Crystal record: AgSb3S6 (C2/m)

This crystal was derived from AgBi3O6 (P-1; itself a constructed crystal) by replacing O by S, then replacing Bi by Sb.

Our DFT code relaxed the cell in r2SCAN, with our DFT code's soft PAW datasets, plane waves to 500 eV, Gaussian smearing of 0.1 eV. That geometry also served for the hybrid HSE06 (VASP). A copy was also relaxed with PBEsol (our DFT code).

Computing times, on virtual CPUs of a shared AMD EPYC server
Method | k-points | One run
r2SCAN (our DFT code) | 8×5×4 | 2.1 min on 1 CPU
PBEsol (our DFT code) | 8×5×4 | 81 s on 1 CPU
r2SCAN+D3(BJ) (VASP) | 8×5×4 | not given
TASK (VASP) | 8×5×4 | not given
HSE06 (VASP) | 4×3×2 | not given
HISS (our DFT code) | 8×5×4 | 2.1 min on 6 CPUs
One run is the wall time to compute the 10-atom cell from scratch, at fixed geometry with those k-points, plus any analysis of its bands, orbitals and charges, which differs between methods.

An atom moved by 1.0 Å as the cell relaxed, so its bonds may not be those that it was built with. The cell's proportions changed by 71% as it relaxed. Spin-orbit coupling is left out of the properties listed below, though the crystal holds Sb. The formation energy's elemental references include the S8 molecule.

data_AgSb3S6
_symmetry_space_group_name_H-M 'C2/m'
_symmetry_Int_Tables_number 12
_cell_length_a 13.326
_cell_length_b 3.76
_cell_length_c 9.453
_cell_angle_alpha 90
_cell_angle_beta 95.94
_cell_angle_gamma 90
loop_
_atom_site_label
_atom_site_fract_x
_atom_site_fract_y
_atom_site_fract_z
S1 0.0736 0 0.7631
S2 0.6526 0 0.0514
S3 0.3805 0 0.557
Ag1 0 0 0
Sb1 0 0 0.5
Sb2 0.2836 0 0.1885

Property | Method and value
Band gap (eV) | r2SCAN gives 0.07, HSE06 gives 0.43, PBEsol gives 0.00
Formation energy (eV/atom) | r2SCAN gives −0.216, PBEsol gives −0.187
Volume per atom (Å³) | r2SCAN gives 23.55, PBEsol gives 21.83
Bulk modulus (GPa) | PBEsol gives 45

The hybrid HISS in our DFT code disagrees on the band gap, giving 0.93 eV.

At 0 K, r2SCAN finds no imaginary vibration at the zone centre, though the machine-learned potential PET-OMAD-S finds a vibration that is very soft or unstable.